Relaxed surfaces of Ba4Cu3Pd3 (R3m)

Miller indices refer to the conventional cell with roughly a = 4.4 Å, c = 51.4 Å. A slab's termination, or an adsorbate's site, needn't be the most stable one. Unless it was free, the lattice is the bulk crystal's, which may come from another functional.

A (0001) slab (Ba4Cu3Pd3), relaxed in r2SCAN+rVV10:
10
Lattice="4.426 0 0 -2.213 3.833 0 0 0 28.6401" pbc="T T F"
Ba 0 0 7.927
Pd 2.213 1.278 9.833
Cu 0 2.555 9.887
Ba 0 0 12.15
Cu 2.213 1.278 14.32
Pd 0 2.555 14.319
Ba 0 0 16.489
Pd 2.213 1.278 18.805
Cu 0 2.555 18.752
Ba 0 0 20.712
